Relaxed structures from a DFT study of these cases:
- a 2-atom Rh cluster on Ru(0001), with a quarter layer of O in hcp hollows (2×2)
- a single Rh adatom on Ru(0001), with a quarter layer of O in hcp hollows (2×2)
- a 3-atom Rh cluster on Ru(0001), with a quarter layer of O in hcp hollows (2×2)
- a 4-atom Rh cluster on Ru(0001), with a quarter layer of O in hcp hollows (2×2)
- a 5-atom Rh cluster on Ru(0001), with a quarter layer of O in hcp hollows (2×2)
- a 6-atom Rh cluster on Ru(0001), with a quarter layer of O in hcp hollows (2×2)

They can include metastable forms and reference structures, such as a clean host or a free molecule. Learned potentials proposed many of the starting structures, and made any amorphous part.

A slab (O4Rh3Ru64, net moment 3 μB), relaxed in r2SCAN+rVV10 with the first 32 atoms held:
71
Lattice="10.788 0 0 -5.394 9.3427 0 0 0 26" pbc="T T F"
Ru -0.004 1.56 2
Ru 2.693 1.56 2
Ru 5.39 1.56 2
Ru 8.087 1.56 2
Ru -1.353 3.896 2
Ru 1.344 3.896 2
Ru 4.041 3.896 2
Ru 6.738 3.896 2
Ru -2.701 6.231 2
Ru -0.004 6.231 2
Ru 2.693 6.231 2
Ru 5.39 6.231 2
Ru -4.05 8.567 2
Ru -1.353 8.567 2
Ru 1.344 8.567 2
Ru 4.041 8.567 2
Ru 1.344 0.781 4.126
Ru 4.041 0.781 4.126
Ru 6.738 0.781 4.126
Ru 9.435 0.781 4.126
Ru -0.004 3.117 4.126
Ru 2.693 3.117 4.126
Ru 5.39 3.117 4.126
Ru 8.087 3.117 4.126
Ru -1.353 5.453 4.126
Ru 1.344 5.453 4.126
Ru 4.041 5.453 4.126
Ru 6.738 5.453 4.126
Ru -2.701 7.788 4.126
Ru -0.004 7.788 4.126
Ru 2.693 7.788 4.126
Ru 5.39 7.788 4.126
Ru 2.688 1.548 6.234
Ru 0.001 1.562 6.221
Ru 4.031 3.916 6.249
Ru 6.753 3.922 6.24
Ru -2.7 6.239 6.209
Ru 2.696 6.234 6.226
Ru -1.36 8.562 6.238
Ru 5.381 1.547 6.256
Ru 8.093 1.549 6.252
Ru -1.335 3.9 6.282
Ru 1.344 3.906 6.281
Ru 0.005 6.217 6.283
Ru 5.386 6.213 6.262
Ru -4.024 8.579 6.261
Ru 1.359 8.556 6.251
Ru 4.017 8.576 6.268
Ru 5.408 3.248 8.311
Ru 5.394 7.795 8.271
Ru -2.705 7.875 8.35
Ru -0.01 7.854 8.283
Ru 1.38 0.715 8.356
Ru 3.942 0.717 8.395
Ru 6.789 0.721 8.363
Ru 9.367 0.742 8.369
Ru 2.785 3.056 8.352
Ru 8.099 3.123 8.361
Ru 0.01 3.221 8.382
Ru -1.252 5.416 8.373
Ru 1.286 5.403 8.373
Ru 4.119 5.433 8.368
Ru 6.691 5.454 8.352
Ru 2.7 7.876 8.377
O 0.001 1.576 9.511
O 2.69 6.233 9.504
O -2.666 6.26 9.52
O 3.37 1.871 9.937
Rh 5.377 1.694 10.262
Rh 7.92 1.603 10.418
Rh 6.713 3.868 10.402

A slab (O4Rh3Ru64, net moment 1.9 μB), relaxed in RPBE with the first 32 atoms held:
71
Lattice="10.788 0 0 -5.394 9.3427 0 0 0 26" pbc="T T F"
Ru -0.004 1.56 2
Ru 2.693 1.56 2
Ru 5.39 1.56 2
Ru 8.087 1.56 2
Ru -1.353 3.896 2
Ru 1.344 3.896 2
Ru 4.041 3.896 2
Ru 6.738 3.896 2
Ru -2.701 6.231 2
Ru -0.004 6.231 2
Ru 2.693 6.231 2
Ru 5.39 6.231 2
Ru -4.05 8.567 2
Ru -1.353 8.567 2
Ru 1.344 8.567 2
Ru 4.041 8.567 2
Ru 1.344 0.781 4.126
Ru 4.041 0.781 4.126
Ru 6.738 0.781 4.126
Ru 9.435 0.781 4.126
Ru -0.004 3.117 4.126
Ru 2.693 3.117 4.126
Ru 5.39 3.117 4.126
Ru 8.087 3.117 4.126
Ru -1.353 5.453 4.126
Ru 1.344 5.453 4.126
Ru 4.041 5.453 4.126
Ru 6.738 5.453 4.126
Ru -2.701 7.788 4.126
Ru -0.004 7.788 4.126
Ru 2.693 7.788 4.126
Ru 5.39 7.788 4.126
Ru 2.693 1.54 6.311
Ru 8.087 1.548 6.32
Ru -0.006 1.559 6.261
Ru 5.391 1.559 6.261
Ru -1.344 3.905 6.314
Ru 1.327 3.905 6.311
Ru 4.059 3.905 6.311
Ru 6.73 3.905 6.314
Ru -2.701 6.231 6.257
Ru -0.008 6.219 6.314
Ru 2.693 6.233 6.261
Ru 5.393 6.219 6.314
Ru -4.037 8.57 6.314
Ru -1.365 8.57 6.314
Ru 1.355 8.573 6.32
Ru 4.031 8.573 6.32
Ru 2.693 3.117 8.347
Ru 8.087 3.091 8.407
Ru 0.018 7.801 8.408
Ru 5.368 7.801 8.408
Ru 1.433 0.733 8.451
Ru 3.953 0.733 8.451
Ru 6.739 0.781 8.537
Ru 9.434 0.781 8.537
Ru -0.002 3.218 8.451
Ru 5.388 3.218 8.451
Ru -1.29 5.416 8.459
Ru 1.258 5.4 8.451
Ru 4.128 5.4 8.451
Ru 6.675 5.416 8.459
Ru 2.693 7.789 8.537
Ru -2.701 7.861 8.459
O 0.157 1.653 9.676
O 5.228 1.653 9.676
O 2.693 6.045 9.676
O -2.701 6.231 9.656
Rh 8.087 1.53 10.585
Rh 1.37 8.582 10.585
Rh 4.015 8.582 10.585

A slab (O4Rh3Ru64), relaxed in PBEsol with the first 32 atoms held:
71
Lattice="10.788 0 0 -5.394 9.3427 0 0 0 26" pbc="T T F"
Ru -0.004 1.56 2
Ru 2.693 1.56 2
Ru 5.39 1.56 2
Ru 8.087 1.56 2
Ru -1.353 3.896 2
Ru 1.344 3.896 2
Ru 4.041 3.896 2
Ru 6.738 3.896 2
Ru -2.701 6.231 2
Ru -0.004 6.231 2
Ru 2.693 6.231 2
Ru 5.39 6.231 2
Ru -4.05 8.567 2
Ru -1.353 8.567 2
Ru 1.344 8.567 2
Ru 4.041 8.567 2
Ru 1.344 0.781 4.126
Ru 4.041 0.781 4.126
Ru 6.738 0.781 4.126
Ru 9.435 0.781 4.126
Ru -0.004 3.117 4.126
Ru 2.693 3.117 4.126
Ru 5.39 3.117 4.126
Ru 8.087 3.117 4.126
Ru -1.353 5.453 4.126
Ru 1.344 5.453 4.126
Ru 4.041 5.453 4.126
Ru 6.738 5.453 4.126
Ru -2.701 7.788 4.126
Ru -0.004 7.788 4.126
Ru 2.693 7.788 4.126
Ru 5.39 7.788 4.126
Ru -0.002 1.561 6.214
Ru 5.387 1.561 6.213
Ru -2.701 6.231 6.211
Ru 2.693 6.228 6.214
Ru 2.693 1.541 6.253
Ru 8.087 1.559 6.254
Ru -1.348 3.903 6.256
Ru 1.328 3.905 6.254
Ru 4.058 3.905 6.253
Ru 6.733 3.903 6.256
Ru -0.008 6.223 6.256
Ru 5.394 6.223 6.256
Ru -4.041 8.567 6.256
Ru -1.362 8.567 6.256
Ru 1.345 8.567 6.254
Ru 4.041 8.567 6.254
Ru 1.436 0.728 8.344
Ru 3.949 0.728 8.344
Ru 2.693 3.117 8.252
Ru 8.087 3.091 8.329
Ru -0.005 3.224 8.344
Ru 5.39 3.224 8.344
Ru -1.286 5.414 8.348
Ru 1.252 5.399 8.344
Ru 4.134 5.399 8.344
Ru 6.672 5.414 8.348
Ru 0.018 7.801 8.328
Ru 5.368 7.801 8.329
Ru -2.701 7.865 8.348
Ru 6.731 0.785 8.382
Ru 9.442 0.785 8.382
Ru 2.693 7.78 8.382
O 0.135 1.64 9.502
O 5.251 1.64 9.502
O 2.693 6.07 9.502
O -2.701 6.231 9.487
Rh 8.086 1.519 10.355
Rh 1.378 8.586 10.355
Rh 4.006 8.586 10.355

A slab (O4Rh3Ru64, net moment 1.5 μB), relaxed in RPBE with the first 32 atoms held:
71
Lattice="10.788 0 0 -5.394 9.3427 0 0 0 26" pbc="T T F"
Ru -0.004 1.56 2
Ru 2.693 1.56 2
Ru 5.39 1.56 2
Ru 8.087 1.56 2
Ru -1.353 3.896 2
Ru 1.344 3.896 2
Ru 4.041 3.896 2
Ru 6.738 3.896 2
Ru -2.701 6.231 2
Ru -0.004 6.231 2
Ru 2.693 6.231 2
Ru 5.39 6.231 2
Ru -4.05 8.567 2
Ru -1.353 8.567 2
Ru 1.344 8.567 2
Ru 4.041 8.567 2
Ru 1.344 0.781 4.126
Ru 4.041 0.781 4.126
Ru 6.738 0.781 4.126
Ru 9.435 0.781 4.126
Ru -0.004 3.117 4.126
Ru 2.693 3.117 4.126
Ru 5.39 3.117 4.126
Ru 8.087 3.117 4.126
Ru -1.353 5.453 4.126
Ru 1.344 5.453 4.126
Ru 4.041 5.453 4.126
Ru 6.738 5.453 4.126
Ru -2.701 7.788 4.126
Ru -0.004 7.788 4.126
Ru 2.693 7.788 4.126
Ru 5.39 7.788 4.126
Ru 2.692 1.54 6.325
Ru 8.092 1.543 6.307
Ru -0.002 1.56 6.253
Ru 5.384 1.563 6.266
Ru -1.339 3.909 6.325
Ru 1.328 3.905 6.325
Ru 4.058 3.906 6.325
Ru 6.722 3.907 6.331
Ru -2.704 6.233 6.268
Ru -0.009 6.213 6.325
Ru 2.694 6.23 6.253
Ru 5.391 6.206 6.323
Ru -4.027 8.579 6.323
Ru -1.371 8.575 6.331
Ru 1.361 8.57 6.307
Ru 4.026 8.576 6.306
Ru 6.838 0.724 8.422
Ru 9.363 0.738 8.443
Ru 2.662 3.135 8.447
Ru 8.074 3.114 8.363
Ru -0.008 7.801 8.363
Ru 5.383 7.792 8.36
Ru 2.694 7.872 8.444
Ru 1.37 0.744 8.485
Ru 4.009 0.729 8.536
Ru -0.018 3.207 8.467
Ru 5.419 3.171 8.536
Ru -1.292 5.417 8.467
Ru 1.259 5.42 8.467
Ru 4.087 5.449 8.485
Ru 6.665 5.425 8.475
Ru -2.714 7.866 8.475
O 5.551 1.466 9.674
O -0.087 1.575 9.671
O -2.702 6.232 9.662
O 2.639 6.295 9.671
Rh 2.708 1.659 10.551
Rh 3.964 3.833 10.55
Rh 3.614 2.586 12.647

A slab (O4Rh3Ru64, net moment 1.2 μB), relaxed in PBEsol with the first 32 atoms held:
71
Lattice="10.788 0 0 -5.394 9.3427 0 0 0 26" pbc="T T F"
Ru -0.004 1.56 2
Ru 2.693 1.56 2
Ru 5.39 1.56 2
Ru 8.087 1.56 2
Ru -1.353 3.896 2
Ru 1.344 3.896 2
Ru 4.041 3.896 2
Ru 6.738 3.896 2
Ru -2.701 6.231 2
Ru -0.004 6.231 2
Ru 2.693 6.231 2
Ru 5.39 6.231 2
Ru -4.05 8.567 2
Ru -1.353 8.567 2
Ru 1.344 8.567 2
Ru 4.041 8.567 2
Ru 1.344 0.781 4.126
Ru 4.041 0.781 4.126
Ru 6.738 0.781 4.126
Ru 9.435 0.781 4.126
Ru -0.004 3.117 4.126
Ru 2.693 3.117 4.126
Ru 5.39 3.117 4.126
Ru 8.087 3.117 4.126
Ru -1.353 5.453 4.126
Ru 1.344 5.453 4.126
Ru 4.041 5.453 4.126
Ru 6.738 5.453 4.126
Ru -2.701 7.788 4.126
Ru -0.004 7.788 4.126
Ru 2.693 7.788 4.126
Ru 5.39 7.788 4.126
Ru 8.093 1.54 6.249
Ru -0.002 1.559 6.208
Ru 5.386 1.562 6.219
Ru -2.704 6.233 6.222
Ru 2.695 6.229 6.208
Ru 1.365 8.571 6.249
Ru 4.025 8.576 6.249
Ru 2.69 1.535 6.26
Ru -1.339 3.91 6.263
Ru 1.321 3.909 6.256
Ru 4.061 3.91 6.26
Ru 6.724 3.909 6.268
Ru -0.01 6.212 6.263
Ru 5.391 6.204 6.265
Ru -4.025 8.579 6.265
Ru -1.372 8.572 6.268
Ru 6.845 0.72 8.32
Ru 9.363 0.735 8.335
Ru 2.648 3.143 8.327
Ru 8.074 3.111 8.262
Ru -0.005 7.802 8.262
Ru 5.384 7.792 8.262
Ru 2.697 7.874 8.335
Ru 1.372 0.737 8.374
Ru 4.023 0.722 8.405
Ru -0.017 3.211 8.354
Ru 5.432 3.163 8.405
Ru -1.284 5.413 8.353
Ru 1.256 5.417 8.354
Ru 6.659 5.421 8.364
Ru 4.093 5.45 8.374
Ru -2.713 7.873 8.364
O 5.537 1.474 9.513
O -0.078 1.581 9.503
O -2.701 6.231 9.484
O 2.637 6.285 9.502
Rh 2.736 1.656 10.344
Rh 3.979 3.81 10.344
Rh 3.447 2.683 12.388

A slab (O4Rh4Ru64, net moment 2.8 μB), relaxed in r2SCAN+rVV10 with the first 32 atoms held:
72
Lattice="10.788 0 0 -5.394 9.3427 0 0 0 26" pbc="T T F"
Ru -0.004 1.56 2
Ru 2.693 1.56 2
Ru 5.39 1.56 2
Ru 8.087 1.56 2
Ru -1.353 3.896 2
Ru 1.344 3.896 2
Ru 4.041 3.896 2
Ru 6.738 3.896 2
Ru -2.701 6.231 2
Ru -0.004 6.231 2
Ru 2.693 6.231 2
Ru 5.39 6.231 2
Ru -4.05 8.567 2
Ru -1.353 8.567 2
Ru 1.344 8.567 2
Ru 4.041 8.567 2
Ru 1.344 0.781 4.126
Ru 4.041 0.781 4.126
Ru 6.738 0.781 4.126
Ru 9.435 0.781 4.126
Ru -0.004 3.117 4.126
Ru 2.693 3.117 4.126
Ru 5.39 3.117 4.126
Ru 8.087 3.117 4.126
Ru -1.353 5.453 4.126
Ru 1.344 5.453 4.126
Ru 4.041 5.453 4.126
Ru 6.738 5.453 4.126
Ru -2.701 7.788 4.126
Ru -0.004 7.788 4.126
Ru 2.693 7.788 4.126
Ru 5.39 7.788 4.126
Ru -0.005 1.561 6.217
Ru 5.388 1.565 6.225
Ru -2.704 6.227 6.225
Ru 2.695 6.231 6.215
Ru 2.694 1.543 6.271
Ru 8.085 1.542 6.259
Ru -1.335 3.902 6.251
Ru 1.333 3.906 6.258
Ru 4.052 3.907 6.266
Ru 6.723 3.906 6.259
Ru 0.005 6.215 6.258
Ru 5.391 6.21 6.256
Ru -4.037 8.576 6.265
Ru -1.36 8.579 6.266
Ru 1.355 8.575 6.263
Ru 4.023 8.576 6.263
Ru 2.692 3.104 8.312
Ru 8.077 3.134 8.263
Ru -1.237 5.388 8.337
Ru -0.024 7.802 8.306
Ru 5.37 7.814 8.336
Ru 6.83 0.742 8.36
Ru 9.334 0.73 8.357
Ru 1.351 0.778 8.408
Ru 4.024 0.79 8.431
Ru -0.002 3.218 8.351
Ru 5.382 3.232 8.37
Ru 1.268 5.404 8.356
Ru 4.085 5.432 8.384
Ru 6.69 5.406 8.413
Ru -2.677 7.79 8.415
Ru 2.678 7.884 8.368
O -0.14 1.637 9.521
O 5.526 1.644 9.533
O -2.588 6.065 9.54
O 2.626 6.244 9.526
Rh 5.414 6.365 10.392
Rh -4.018 8.525 10.397
Rh -1.415 8.594 10.446
Rh 2.663 1.47 10.451

A slab (O4Rh4Ru64), relaxed in r2SCAN+rVV10 with the first 32 atoms held:
72
Lattice="10.788 0 0 -5.394 9.3427 0 0 0 26" pbc="T T F"
Ru -0.004 1.56 2
Ru 2.693 1.56 2
Ru 5.39 1.56 2
Ru 8.087 1.56 2
Ru -1.353 3.896 2
Ru 1.344 3.896 2
Ru 4.041 3.896 2
Ru 6.738 3.896 2
Ru -2.701 6.231 2
Ru -0.004 6.231 2
Ru 2.693 6.231 2
Ru 5.39 6.231 2
Ru -4.05 8.567 2
Ru -1.353 8.567 2
Ru 1.344 8.567 2
Ru 4.041 8.567 2
Ru 1.344 0.781 4.126
Ru 4.041 0.781 4.126
Ru 6.738 0.781 4.126
Ru 9.435 0.781 4.126
Ru -0.004 3.117 4.126
Ru 2.693 3.117 4.126
Ru 5.39 3.117 4.126
Ru 8.087 3.117 4.126
Ru -1.353 5.453 4.126
Ru 1.344 5.453 4.126
Ru 4.041 5.453 4.126
Ru 6.738 5.453 4.126
Ru -2.701 7.788 4.126
Ru -0.004 7.788 4.126
Ru 2.693 7.788 4.126
Ru 5.39 7.788 4.126
Ru -0.005 1.56 6.21
Ru 5.391 1.56 6.21
Ru -2.701 6.23 6.21
Ru 2.693 6.231 6.229
Ru 2.693 1.54 6.257
Ru 8.087 1.535 6.266
Ru -1.331 3.907 6.266
Ru 1.327 3.911 6.277
Ru 4.059 3.911 6.278
Ru 6.717 3.908 6.266
Ru 0.001 6.208 6.278
Ru 5.385 6.208 6.278
Ru -4.032 8.576 6.257
Ru -1.37 8.577 6.256
Ru 1.367 8.574 6.277
Ru 4.019 8.574 6.277
Ru 1.435 0.729 8.341
Ru 3.951 0.729 8.341
Ru 2.693 3.108 8.277
Ru -0.012 7.793 8.277
Ru 5.398 7.793 8.277
Ru -2.701 7.893 8.341
Ru 6.778 0.723 8.397
Ru 9.396 0.722 8.397
Ru 8.087 3.117 8.357
Ru 0.027 3.181 8.397
Ru 5.359 3.18 8.396
Ru -1.282 5.448 8.397
Ru 1.267 5.407 8.384
Ru 4.119 5.408 8.384
Ru 6.668 5.447 8.396
Ru 2.693 7.878 8.384
O 0.092 1.504 9.526
O 5.292 1.504 9.527
O 2.692 6.232 9.503
O -2.702 6.344 9.527
Rh 8.087 1.621 10.426
Rh -1.405 3.864 10.426
Rh 6.789 3.866 10.425
Rh 8.085 3.118 12.362

A slab (O4Rh4Ru64, net moment 3.8 μB), relaxed in r2SCAN+rVV10 with the first 32 atoms held:
72
Lattice="10.788 0 0 -5.394 9.3427 0 0 0 26" pbc="T T F"
Ru -0.004 1.56 2
Ru 2.693 1.56 2
Ru 5.39 1.56 2
Ru 8.087 1.56 2
Ru -1.353 3.896 2
Ru 1.344 3.896 2
Ru 4.041 3.896 2
Ru 6.738 3.896 2
Ru -2.701 6.231 2
Ru -0.004 6.231 2
Ru 2.693 6.231 2
Ru 5.39 6.231 2
Ru -4.05 8.567 2
Ru -1.353 8.567 2
Ru 1.344 8.567 2
Ru 4.041 8.567 2
Ru 1.344 0.781 4.126
Ru 4.041 0.781 4.126
Ru 6.738 0.781 4.126
Ru 9.435 0.781 4.126
Ru -0.004 3.117 4.126
Ru 2.693 3.117 4.126
Ru 5.39 3.117 4.126
Ru 8.087 3.117 4.126
Ru -1.353 5.453 4.126
Ru 1.344 5.453 4.126
Ru 4.041 5.453 4.126
Ru 6.738 5.453 4.126
Ru -2.701 7.788 4.126
Ru -0.004 7.788 4.126
Ru 2.693 7.788 4.126
Ru 5.39 7.788 4.126
Ru 0 1.556 6.211
Ru 2.679 1.552 6.237
Ru 8.114 1.56 6.234
Ru 4.039 3.91 6.234
Ru 6.743 3.91 6.235
Ru -2.699 6.234 6.226
Ru 2.696 6.234 6.231
Ru 1.353 8.546 6.248
Ru -1.367 8.565 6.24
Ru 5.373 1.557 6.253
Ru -1.34 3.908 6.283
Ru 1.337 3.906 6.278
Ru 0.002 6.229 6.28
Ru 5.384 6.217 6.273
Ru -4.032 8.58 6.262
Ru 4.023 8.574 6.262
Ru 6.843 0.743 8.3
Ru 2.741 3.08 8.3
Ru 5.394 3.172 8.333
Ru 5.385 7.784 8.278
Ru 1.414 0.737 8.354
Ru 3.925 0.712 8.407
Ru 9.403 0.743 8.357
Ru 8.087 3.127 8.353
Ru 0.018 3.223 8.377
Ru -1.261 5.406 8.385
Ru 1.264 5.432 8.382
Ru 4.097 5.43 8.393
Ru 6.682 5.416 8.368
Ru -2.75 7.851 8.353
Ru -0.004 7.892 8.356
Ru 2.706 7.875 8.372
O 0.034 1.575 9.519
O -2.683 6.236 9.512
O 2.666 6.262 9.531
O -0.708 8.982 9.94
Rh 5.439 1.495 10.299
Rh 8.016 1.535 10.404
Rh 4.045 3.735 10.397
Rh 6.686 3.74 10.434

A slab (O4Rh4Ru64, net moment 1.4 μB), relaxed in RPBE with the first 32 atoms held:
72
Lattice="10.788 0 0 -5.394 9.3427 0 0 0 26" pbc="T T F"
Ru -0.004 1.56 2
Ru 2.693 1.56 2
Ru 5.39 1.56 2
Ru 8.087 1.56 2
Ru -1.353 3.896 2
Ru 1.344 3.896 2
Ru 4.041 3.896 2
Ru 6.738 3.896 2
Ru -2.701 6.231 2
Ru -0.004 6.231 2
Ru 2.693 6.231 2
Ru 5.39 6.231 2
Ru -4.05 8.567 2
Ru -1.353 8.567 2
Ru 1.344 8.567 2
Ru 4.041 8.567 2
Ru 1.344 0.781 4.126
Ru 4.041 0.781 4.126
Ru 6.738 0.781 4.126
Ru 9.435 0.781 4.126
Ru -0.004 3.117 4.126
Ru 2.693 3.117 4.126
Ru 5.39 3.117 4.126
Ru 8.087 3.117 4.126
Ru -1.353 5.453 4.126
Ru 1.344 5.453 4.126
Ru 4.041 5.453 4.126
Ru 6.738 5.453 4.126
Ru -2.701 7.788 4.126
Ru -0.004 7.788 4.126
Ru 2.693 7.788 4.126
Ru 5.39 7.788 4.126
Ru 2.693 1.546 6.327
Ru 8.085 1.544 6.308
Ru -0.003 1.56 6.258
Ru 5.386 1.565 6.267
Ru -1.338 3.901 6.298
Ru 1.336 3.903 6.305
Ru 4.049 3.905 6.314
Ru 6.725 3.907 6.311
Ru -2.705 6.232 6.27
Ru 0.004 6.221 6.304
Ru 2.695 6.231 6.255
Ru 5.393 6.218 6.31
Ru -4.039 8.573 6.326
Ru -1.36 8.578 6.319
Ru 1.352 8.574 6.309
Ru 4.03 8.572 6.314
Ru 8.079 3.131 8.346
Ru 6.823 0.746 8.45
Ru 9.341 0.736 8.446
Ru 2.69 3.103 8.407
Ru -0.004 3.208 8.439
Ru -1.247 5.393 8.423
Ru 1.274 5.411 8.443
Ru -0.025 7.806 8.4
Ru 5.373 7.81 8.442
Ru 1.346 0.783 8.526
Ru 5.384 3.221 8.458
Ru 4.074 5.432 8.479
Ru 6.689 5.407 8.52
Ru -2.677 7.787 8.539
Ru 2.677 7.872 8.46
Ru 4.031 0.792 8.552
O -0.161 1.649 9.668
O 5.55 1.655 9.682
O -2.582 6.037 9.687
O 2.619 6.24 9.674
Rh 2.67 1.49 10.609
Rh 5.382 6.358 10.554
Rh -4.02 8.519 10.56
Rh -1.375 8.586 10.598

A slab (O4Rh4Ru64), relaxed in PBEsol with the first 32 atoms held:
72
Lattice="10.788 0 0 -5.394 9.3427 0 0 0 26" pbc="T T F"
Ru -0.004 1.56 2
Ru 2.693 1.56 2
Ru 5.39 1.56 2
Ru 8.087 1.56 2
Ru -1.353 3.896 2
Ru 1.344 3.896 2
Ru 4.041 3.896 2
Ru 6.738 3.896 2
Ru -2.701 6.231 2
Ru -0.004 6.231 2
Ru 2.693 6.231 2
Ru 5.39 6.231 2
Ru -4.05 8.567 2
Ru -1.353 8.567 2
Ru 1.344 8.567 2
Ru 4.041 8.567 2
Ru 1.344 0.781 4.126
Ru 4.041 0.781 4.126
Ru 6.738 0.781 4.126
Ru 9.435 0.781 4.126
Ru -0.004 3.117 4.126
Ru 2.693 3.117 4.126
Ru 5.39 3.117 4.126
Ru 8.087 3.117 4.126
Ru -1.353 5.453 4.126
Ru 1.344 5.453 4.126
Ru 4.041 5.453 4.126
Ru 6.738 5.453 4.126
Ru -2.701 7.788 4.126
Ru -0.004 7.788 4.126
Ru 2.693 7.788 4.126
Ru 5.39 7.788 4.126
Ru -0.006 1.561 6.211
Ru 5.389 1.566 6.22
Ru -1.336 3.901 6.245
Ru -2.703 6.226 6.221
Ru 0.006 6.221 6.249
Ru 2.696 6.231 6.21
Ru 5.392 6.216 6.248
Ru 8.085 1.545 6.251
Ru 2.694 1.55 6.261
Ru 1.338 3.903 6.25
Ru 4.049 3.905 6.258
Ru 6.724 3.906 6.253
Ru -4.041 8.573 6.257
Ru -1.355 8.575 6.254
Ru 1.351 8.573 6.252
Ru 4.025 8.575 6.251
Ru 6.829 0.741 8.343
Ru 9.34 0.732 8.339
Ru 2.69 3.099 8.32
Ru 8.078 3.134 8.252
Ru 0.002 3.212 8.335
Ru -1.236 5.39 8.322
Ru 1.278 5.41 8.34
Ru -0.024 7.803 8.313
Ru 5.364 7.824 8.334
Ru 1.343 0.782 8.383
Ru 4.034 0.794 8.403
Ru 5.38 3.228 8.356
Ru 4.084 5.432 8.369
Ru 6.691 5.404 8.396
Ru -2.677 7.779 8.393
Ru 2.679 7.876 8.35
O -0.138 1.634 9.499
O 5.528 1.643 9.508
O -2.593 6.06 9.517
O 2.637 6.245 9.509
Rh 2.668 1.448 10.405
Rh 5.438 6.386 10.369
Rh -4.006 8.516 10.36
Rh -1.389 8.591 10.381

A slab (O4Rh4Ru64), relaxed in RPBE with the first 32 atoms held:
72
Lattice="10.788 0 0 -5.394 9.3427 0 0 0 26" pbc="T T F"
Ru -0.004 1.56 2
Ru 2.693 1.56 2
Ru 5.39 1.56 2
Ru 8.087 1.56 2
Ru -1.353 3.896 2
Ru 1.344 3.896 2
Ru 4.041 3.896 2
Ru 6.738 3.896 2
Ru -2.701 6.231 2
Ru -0.004 6.231 2
Ru 2.693 6.231 2
Ru 5.39 6.231 2
Ru -4.05 8.567 2
Ru -1.353 8.567 2
Ru 1.344 8.567 2
Ru 4.041 8.567 2
Ru 1.344 0.781 4.126
Ru 4.041 0.781 4.126
Ru 6.738 0.781 4.126
Ru 9.435 0.781 4.126
Ru -0.004 3.117 4.126
Ru 2.693 3.117 4.126
Ru 5.39 3.117 4.126
Ru 8.087 3.117 4.126
Ru -1.353 5.453 4.126
Ru 1.344 5.453 4.126
Ru 4.041 5.453 4.126
Ru 6.738 5.453 4.126
Ru -2.701 7.788 4.126
Ru -0.004 7.788 4.126
Ru 2.693 7.788 4.126
Ru 5.39 7.788 4.126
Ru 2.693 1.545 6.302
Ru 8.087 1.545 6.327
Ru -0.006 1.56 6.25
Ru 5.391 1.56 6.25
Ru -1.34 3.903 6.327
Ru 1.328 3.908 6.33
Ru 4.058 3.908 6.33
Ru 6.725 3.903 6.327
Ru -2.701 6.229 6.251
Ru -0.001 6.21 6.33
Ru 2.693 6.231 6.27
Ru 5.387 6.21 6.33
Ru -4.037 8.574 6.302
Ru -1.365 8.574 6.302
Ru 1.364 8.575 6.33
Ru 4.022 8.575 6.33
Ru 1.428 0.733 8.427
Ru 3.957 0.733 8.426
Ru 2.693 3.108 8.364
Ru -0.012 7.793 8.364
Ru 5.397 7.793 8.364
Ru -2.701 7.885 8.427
Ru 6.774 0.728 8.501
Ru 9.4 0.728 8.501
Ru 8.087 3.117 8.483
Ru 0.025 3.175 8.501
Ru 5.361 3.174 8.501
Ru -1.288 5.449 8.501
Ru 1.28 5.415 8.481
Ru 4.106 5.415 8.481
Ru 6.674 5.449 8.501
Ru 2.693 7.863 8.481
O 0.109 1.495 9.672
O 5.277 1.495 9.672
O 2.693 6.231 9.665
O -2.701 6.362 9.672
Rh 8.087 1.598 10.595
Rh -1.386 3.875 10.595
Rh 6.771 3.876 10.595
Rh 8.086 3.117 12.572

A slab (O4Rh4Ru64), relaxed in PBEsol with the first 32 atoms held:
72
Lattice="10.788 0 0 -5.394 9.3427 0 0 0 26" pbc="T T F"
Ru -0.004 1.56 2
Ru 2.693 1.56 2
Ru 5.39 1.56 2
Ru 8.087 1.56 2
Ru -1.353 3.896 2
Ru 1.344 3.896 2
Ru 4.041 3.896 2
Ru 6.738 3.896 2
Ru -2.701 6.231 2
Ru -0.004 6.231 2
Ru 2.693 6.231 2
Ru 5.39 6.231 2
Ru -4.05 8.567 2
Ru -1.353 8.567 2
Ru 1.344 8.567 2
Ru 4.041 8.567 2
Ru 1.344 0.781 4.126
Ru 4.041 0.781 4.126
Ru 6.738 0.781 4.126
Ru 9.435 0.781 4.126
Ru -0.004 3.117 4.126
Ru 2.693 3.117 4.126
Ru 5.39 3.117 4.126
Ru 8.087 3.117 4.126
Ru -1.353 5.453 4.126
Ru 1.344 5.453 4.126
Ru 4.041 5.453 4.126
Ru 6.738 5.453 4.126
Ru -2.701 7.788 4.126
Ru -0.004 7.788 4.126
Ru 2.693 7.788 4.126
Ru 5.39 7.788 4.126
Ru 2.693 1.542 6.247
Ru -0.005 1.56 6.206
Ru 5.391 1.56 6.206
Ru -2.701 6.23 6.206
Ru 2.693 6.231 6.224
Ru -4.034 8.576 6.247
Ru -1.368 8.576 6.247
Ru 8.087 1.535 6.256
Ru -1.331 3.908 6.256
Ru 1.328 3.91 6.269
Ru 4.058 3.91 6.269
Ru 6.717 3.908 6.256
Ru 0 6.21 6.269
Ru 5.386 6.21 6.269
Ru 1.365 8.574 6.269
Ru 4.021 8.574 6.269
Ru 1.43 0.732 8.325
Ru 3.955 0.732 8.325
Ru 2.693 3.107 8.265
Ru 8.087 3.117 8.333
Ru -0.013 7.793 8.265
Ru 5.399 7.793 8.265
Ru -2.701 7.888 8.325
Ru 6.775 0.725 8.383
Ru 9.399 0.725 8.383
Ru 0.026 3.177 8.383
Ru 5.359 3.177 8.383
Ru -1.286 5.449 8.383
Ru 1.272 5.411 8.369
Ru 4.113 5.411 8.369
Ru 6.671 5.449 8.383
Ru 2.693 7.871 8.369
O 0.092 1.504 9.509
O 5.294 1.504 9.509
O 2.693 6.231 9.487
O -2.701 6.342 9.509
Rh 8.086 1.621 10.395
Rh -1.406 3.865 10.395
Rh 6.791 3.865 10.395
Rh 8.087 3.117 12.324
